Relaxed structures: Im-3m Mo(110) on Fd-3m LaPt2(110)

6 cells of Mo(110) on 1 of LaPt2(110), with [1-1-1] along [1-10]; the film is strained by +1.1% and +1.1% in the plane and −0.8% along its normal. The learned potential PET-MAD placed the film on the substrate, for up to three pairs of terminations. DFT then relaxed up to 6 Å on each side of the interface, with the rest of the substrate held and the rest of the film rigid, and the same atoms of each slab alone.

The interface (10 La, 36 Mo and 20 Pt atoms), relaxed in r2SCAN+rVV10:
66
Lattice="5.516 0 0 0 7.8008 0 0 0 38.4" pbc="T T F"
La 0.001 2.164 6.665
La 2.754 7.602 6.676
Pt 1.381 4.878 7.178
Pt 4.142 4.871 7.179
Pt 2.76 2.642 7.827
Pt 5.515 7.112 7.829
Pt 1.388 0.97 9.477
Pt 4.144 0.982 9.476
La 0.007 3.845 9.625
La 2.763 5.903 9.623
Pt 2.761 2.897 10.898
Pt 0.002 6.853 10.894
La 2.758 0 12.277
La 0 1.95 12.277
Pt 1.379 4.875 12.277
Pt 4.137 4.875 12.277
Pt 2.758 2.925 13.656
Pt 0 6.826 13.656
Pt 1.375 0.977 15.036
Pt 4.134 0.975 15.012
La 5.506 3.917 15.084
La 2.762 5.838 15.089
Pt 2.776 2.999 16.331
Pt 5.487 6.753 16.334
La 0.123 2.162 17.89
Pt 4.118 4.887 17.909
La 2.602 7.618 17.885
Pt 1.359 4.893 18.721
Pt 3.002 2.582 18.926
Pt 5.233 7.198 18.923
Mo 1.353 0.986 20.897
Mo 4.111 0.985 20.876
Mo 5.013 3.618 20.9
Mo 3.21 6.154 20.897
Mo 2.212 3.636 21.041
Mo 0.492 6.134 21.04
Mo 0.419 2.275 23.073
Mo 3.193 2.279 23.115
Mo 1.353 4.887 23.147
Mo 4.11 4.886 23.081
Mo 2.286 7.498 23.072
Mo 5.028 7.493 23.114
Mo 1.353 0.986 25.31
Mo 4.11 0.986 25.294
Mo 2.276 3.58 25.302
Mo 5.032 3.581 25.315
Mo 0.429 6.193 25.302
Mo 3.189 6.193 25.315
Mo 0.433 2.286 27.509
Mo 3.191 2.286 27.509
Mo 1.353 4.887 27.509
Mo 4.111 4.887 27.509
Mo 2.272 7.487 27.509
Mo 5.03 7.487 27.509
Mo 1.357 0.985 29.719
Mo 4.115 0.985 29.719
Mo 2.276 3.585 29.719
Mo 5.034 3.585 29.719
Mo 0.437 6.185 29.719
Mo 3.195 6.185 29.719
Mo 0.436 2.286 31.808
Mo 3.194 2.286 31.808
Mo 1.356 4.886 31.808
Mo 4.114 4.886 31.808
Mo 2.275 7.487 31.808
Mo 5.033 7.487 31.808

The strained slab of Im-3m Mo(110) alone (36 Mo atoms), relaxed in r2SCAN+rVV10:
36
Lattice="5.516 0 0 0 7.8008 0 0 0 24" pbc="T T F"
Mo 1.337 0.989 6.582
Mo 4.095 0.989 6.582
Mo 2.256 3.59 6.582
Mo 5.014 3.59 6.582
Mo 0.418 6.19 6.582
Mo 3.176 6.19 6.582
Mo 0.417 2.29 8.666
Mo 3.175 2.29 8.666
Mo 1.336 4.89 8.666
Mo 4.094 4.89 8.666
Mo 2.256 7.49 8.666
Mo 5.014 7.49 8.666
Mo 1.336 0.99 10.887
Mo 4.094 0.99 10.887
Mo 2.256 3.591 10.887
Mo 5.014 3.591 10.887
Mo 0.417 6.191 10.887
Mo 3.175 6.191 10.887
Mo 0.416 2.291 13.095
Mo 3.174 2.291 13.095
Mo 1.335 4.891 13.095
Mo 4.093 4.891 13.095
Mo 2.254 7.491 13.095
Mo 5.012 7.491 13.095
Mo 1.339 0.989 15.305
Mo 4.097 0.989 15.305
Mo 2.259 3.59 15.305
Mo 5.016 3.59 15.305
Mo 0.42 6.19 15.305
Mo 3.178 6.19 15.305
Mo 0.419 2.29 17.393
Mo 3.177 2.29 17.393
Mo 1.338 4.891 17.393
Mo 4.096 4.891 17.393
Mo 2.257 7.491 17.393
Mo 5.015 7.491 17.393

The interface (10 La, 36 Mo and 20 Pt atoms), relaxed in r2SCAN+rVV10:
66
Lattice="5.516 0 0 0 7.8008 0 0 0 40.32" pbc="T T F"
Pt 2.762 3.318 7.277
La 2.757 6.129 8.03
La 5.515 3.688 8.12
Pt 1.363 0.923 8.684
Pt 4.154 0.925 8.683
Pt 0.002 6.496 9.4
Pt 2.758 2.93 9.861
Pt 1.375 4.888 11.124
Pt 4.144 4.886 11.123
La 5.514 1.973 11.207
La 2.758 7.682 11.161
Pt 2.758 2.925 12.532
Pt 0 6.826 12.532
Pt 1.379 0.975 13.911
Pt 4.137 0.975 13.911
La 0 3.9 13.911
La 2.758 5.851 13.911
Pt 2.76 2.988 15.203
Pt 0.004 6.836 15.319
La 2.769 0.02 16.603
La 0.01 1.911 16.733
Pt 1.37 4.873 16.68
Pt 4.12 4.897 16.674
Pt 2.764 2.756 17.855
Pt 0.024 6.937 18.103
La 5.454 3.907 19.363
La 2.788 6.225 19.385
Pt 1.351 0.998 19.762
Pt 4.136 1.03 19.815
Pt 2.643 3.428 20.362
Mo 5.443 7.445 21.901
Mo 0.775 2.224 22.179
Mo 4.494 4.912 22.209
Mo 2.627 7.476 22.197
Mo 3.697 2.184 22.289
Mo 1.638 4.914 22.263
Mo 1.705 0.957 24.3
Mo 3.582 6.177 24.32
Mo 4.503 0.935 24.361
Mo 2.628 3.562 24.368
Mo 5.383 3.58 24.368
Mo 0.793 6.182 24.381
Mo 1.723 4.871 26.549
Mo 5.407 7.463 26.541
Mo 0.794 2.268 26.553
Mo 3.546 2.265 26.552
Mo 4.469 4.866 26.553
Mo 2.65 7.466 26.565
Mo 1.719 0.971 28.756
Mo 4.477 0.971 28.756
Mo 2.638 3.571 28.756
Mo 5.396 3.571 28.756
Mo 0.8 6.171 28.756
Mo 3.558 6.171 28.756
Mo 0.804 2.269 30.967
Mo 3.562 2.269 30.967
Mo 1.723 4.87 30.967
Mo 4.481 4.87 30.967
Mo 2.643 7.47 30.967
Mo 5.401 7.47 30.967
Mo 1.722 0.97 33.055
Mo 4.48 0.97 33.055
Mo 2.641 3.571 33.055
Mo 5.399 3.571 33.055
Mo 0.803 6.171 33.055
Mo 3.561 6.171 33.055

The interface (10 La, 36 Mo and 20 Pt atoms), relaxed in r2SCAN+rVV10:
66
Lattice="5.516 0 0 0 7.8008 0 0 0 40.32" pbc="T T F"
Pt 2.758 3.145 7.465
Pt 5.511 6.63 7.455
La 5.513 3.678 7.976
La 2.752 6.09 7.97
Pt 1.379 0.981 8.749
Pt 4.133 0.978 8.75
Pt 2.758 2.953 10.065
Pt 0.004 6.793 10.054
La 5.511 2.036 11.312
La 2.756 7.716 11.313
Pt 1.38 4.877 11.39
Pt 4.142 4.875 11.389
Pt 2.758 2.925 12.745
Pt 0 6.826 12.745
Pt 1.379 0.975 14.124
Pt 4.137 0.975 14.124
La 0 3.9 14.124
La 2.758 5.851 14.124
Pt 2.761 2.953 15.46
Pt 5.513 6.796 15.46
Pt 1.379 4.875 16.842
La 2.766 0.036 16.868
La 5.51 1.912 16.865
Pt 4.138 4.875 16.858
Pt 2.755 2.851 18.217
Pt 0.005 6.899 18.217
La 0.011 3.764 19.462
La 2.748 5.981 19.463
Pt 1.38 0.974 19.788
Pt 4.137 0.973 19.817
Mo 3.102 2.36 21.833
Mo 5.178 7.392 21.833
Mo 0.41 2.243 22.034
Mo 2.356 7.512 22.033
Mo 1.383 4.877 22.141
Mo 4.14 4.877 22.072
Mo 1.382 0.977 24.093
Mo 4.14 0.978 24.117
Mo 2.284 3.568 24.187
Mo 5.013 3.561 24.16
Mo 0.479 6.19 24.186
Mo 3.268 6.194 24.159
Mo 3.21 2.267 26.347
Mo 5.071 7.485 26.346
Mo 0.45 2.272 26.368
Mo 1.383 4.877 26.353
Mo 4.141 4.876 26.364
Mo 2.315 7.481 26.368
Mo 1.382 0.977 28.558
Mo 4.14 0.977 28.558
Mo 2.301 3.577 28.558
Mo 5.059 3.577 28.558
Mo 0.463 6.178 28.558
Mo 3.221 6.178 28.558
Mo 0.467 2.276 30.769
Mo 3.225 2.276 30.769
Mo 1.386 4.876 30.769
Mo 4.144 4.876 30.769
Mo 2.305 7.476 30.769
Mo 5.064 7.476 30.769
Mo 1.385 0.977 32.857
Mo 4.143 0.977 32.857
Mo 2.304 3.577 32.857
Mo 5.062 3.577 32.857
Mo 0.466 6.177 32.857
Mo 3.224 6.177 32.857

The slab of Fd-3m LaPt2(110) alone (10 La and 20 Pt atoms), relaxed in r2SCAN+rVV10:
30
Lattice="5.516 0 0 0 7.8008 0 0 0 25.6" pbc="T T F"
Pt 2.758 3.145 6.676
Pt 5.511 6.63 6.666
La 5.513 3.678 7.188
La 2.752 6.09 7.182
Pt 1.379 0.981 7.961
Pt 4.133 0.978 7.962
Pt 2.758 2.953 9.276
Pt 0.004 6.793 9.266
La 5.511 2.036 10.524
La 2.756 7.716 10.525
Pt 1.38 4.877 10.601
Pt 4.142 4.875 10.6
Pt 2.758 2.925 11.957
Pt 0 6.826 11.957
Pt 1.379 0.975 13.336
Pt 4.137 0.975 13.336
La 0 3.9 13.336
La 2.758 5.851 13.336
Pt 2.759 2.953 14.71
Pt 0.001 6.797 14.71
La 0 1.986 15.963
La 2.759 7.763 15.963
Pt 1.38 4.876 16.122
Pt 4.138 4.874 16.122
Pt 2.758 3.166 17.702
Pt 0 6.58 17.706
Pt 1.384 0.97 18.421
Pt 4.142 0.976 18.421
La 0.003 3.669 18.853
La 2.76 6.077 18.852
